Relaxed structures from a DFT study of gaseous WS2; name: tungsten disulfide

They can include metastable forms and fragments. An ion may have rearranged or come apart. Learned potentials proposed many of the starting structures.

The neutral form of WS2 (2 S and 1 W atoms, triplet), relaxed in ωB97X-D3(BJ):
3
pbc="F F F"
W -0.204 -0.621 0.386
S 1.75 0.149 0.42
S -1.546 0.472 -0.806

The cation of WS2 (2 S and 1 W atoms, charge +1, doublet), relaxed in ωB97X-D3(BJ):
3
pbc="F F F"
W -0.237 -0.68 0.427
S 1.635 0.169 0.355
S -1.398 0.511 -0.783

The anion of WS2 (2 S and 1 W atoms, charge -1, quartet), relaxed in ωB97X-D3(BJ):
3
pbc="F F F"
W -0.461 0.218 -0.006
S 1.103 1.736 0.009
S -0.642 -1.954 -0.003
